Relaxed surfaces of Y2PdIn (Fm-3m)

Miller indices refer to the conventional cell with roughly a = 7.3 Å. A slab's termination, or an adsorbate's site, needn't be the most stable one. Unless it was free, the lattice is the bulk crystal's, which may come from another functional.

A (110) slab (4 In, 4 Pd and 8 Y atoms), relaxed in r2SCAN with the first 8 atoms held:
16
Lattice="5.1515 0 0 0 7.2853 0 0 0 23.0273" pbc="T T F"
In 2.576 0 10.226
Y 0 1.821 10.226
Pd 2.576 3.643 10.226
Y 0 5.464 10.226
Pd 0 0 12.802
Y 2.576 1.821 12.802
In 0 3.643 12.802
Y 2.576 5.464 12.802
In 0 3.643 7.397
Y 2.576 1.831 7.698
Y 2.576 5.455 7.698
Pd 0 0 8.12
Pd 2.576 3.643 14.907
Y 0 1.812 15.329
Y 0 5.473 15.329
In 2.576 0 15.631

A (110) slab (4 In, 4 Pd and 8 Y atoms), relaxed in r2SCAN with the first 8 atoms held:
16
Lattice="5.1515 0 0 0 7.2853 0 0 0 23.0273" pbc="T T F"
In 0 3.643 6.147
Y 2.576 1.831 6.448
Y 2.576 5.455 6.448
Pd 0 0 6.87
In 2.576 0 8.976
Y 0 1.821 8.976
Pd 2.576 3.643 8.976
Y 0 5.464 8.976
Y 2.576 1.774 11.585
Y 2.576 5.512 11.585
In 0 3.643 11.667
Pd 0 0 12.18
Pd 2.576 3.643 13.688
Y 0 1.877 14.229
Y 0 5.408 14.229
In 2.576 0 14.3

A (110) slab with O added as an adsorbate (8 In, 1 O, 8 Pd and 16 Y atoms), relaxed in r2SCAN with the first 16 atoms held:
33
Lattice="5.1515 7.2853 0 -5.1515 7.2853 0 0 0 23.0273" pbc="T T F"
In 0 3.643 6.147
In 0 10.928 6.147
Y -2.576 5.455 6.448
Y 2.576 5.455 6.448
Y -2.576 9.116 6.448
Y 2.576 9.116 6.448
Pd 0 0 6.87
Pd 0 7.285 6.87
Y 0 1.821 8.976
Pd -2.576 3.643 8.976
Pd 2.576 3.643 8.976
Y 0 5.464 8.976
In -2.576 7.285 8.976
In 2.576 7.285 8.976
Y 0 9.107 8.976
Y 0 12.749 8.976
Pd 0.327 7.278 11.226
Pd 4.824 7.278 11.226
Y -2.576 5.277 11.273
Y 2.576 5.391 11.546
Y 2.576 9.01 11.63
In 0.068 3.573 11.85
Y -2.576 8.739 11.902
In -0.068 10.858 11.85
O -2.576 6.771 13.005
Pd -2.576 3.762 13.671
Pd -2.576 10.884 13.754
Y -0.609 6.127 13.874
Y 0.609 13.413 13.874
In 2.576 7.027 14.335
Y -0.386 2.229 14.575
Y 0.386 9.514 14.575
In -2.576 8.464 15.223

A (110) slab with O added as an adsorbate (8 In, 1 O, 8 Pd and 16 Y atoms), relaxed in r2SCAN with the first 16 atoms held:
33
Lattice="5.1515 7.2853 0 -5.1515 7.2853 0 0 0 23.0273" pbc="T T F"
In 0 3.643 6.147
In 0 10.928 6.147
Y -2.576 5.455 6.448
Y 2.576 5.455 6.448
Y -2.576 9.116 6.448
Y 2.576 9.116 6.448
Pd 0 0 6.87
Pd 0 7.285 6.87
Y 0 1.821 8.976
Pd -2.576 3.643 8.976
Pd 2.576 3.643 8.976
Y 0 5.464 8.976
In -2.576 7.285 8.976
In 2.576 7.285 8.976
Y 0 9.107 8.976
Y 0 12.749 8.976
Pd 0 7.578 11.429
Y -2.555 5.478 11.581
Y 2.555 5.478 11.581
Y -2.644 9.025 11.569
Y 2.644 9.025 11.569
In 0 10.876 11.643
In 0 3.605 11.814
Pd 0 14.38 12.002
Pd -2.26 10.861 13.605
Pd 2.26 10.861 13.605
Y 0 8.953 14.059
Y 0 12.65 14.231
In -2.61 7.219 14.275
In 2.61 7.219 14.275
Y 0 1.872 14.549
Y 0 5.276 14.534
O 0 3.592 15.605

A (110) slab (8 In, 8 Pd and 16 Y atoms), relaxed in r2SCAN with the first 16 atoms held:
32
Lattice="5.1515 7.2853 0 -5.1515 7.2853 0 0 0 23.0273" pbc="T T F"
In 0 3.643 6.147
In 0 10.928 6.147
Y -2.576 5.455 6.448
Y 2.576 5.455 6.448
Y -2.576 9.116 6.448
Y 2.576 9.116 6.448
Pd 0 0 6.87
Pd 0 7.285 6.87
Y 0 1.821 8.976
Pd -2.576 3.643 8.976
Pd 2.576 3.643 8.976
Y 0 5.464 8.976
In -2.576 7.285 8.976
In 2.576 7.285 8.976
Y 0 9.107 8.976
Y 0 12.749 8.976
Y -2.576 5.524 11.593
Y 2.576 5.523 11.591
Y -2.576 9.075 11.59
Y 2.576 9.075 11.589
In 0 3.646 11.68
In 0 10.931 11.68
Pd -0.002 0.05 12.193
Pd 0.002 7.336 12.193
Pd -2.576 3.663 13.697
Pd 2.576 3.662 13.696
Y 0 5.428 14.234
Y 0 12.714 14.234
Y -0.001 1.907 14.258
In -2.576 7.309 14.296
In 2.576 7.307 14.294
Y 0.001 9.192 14.258
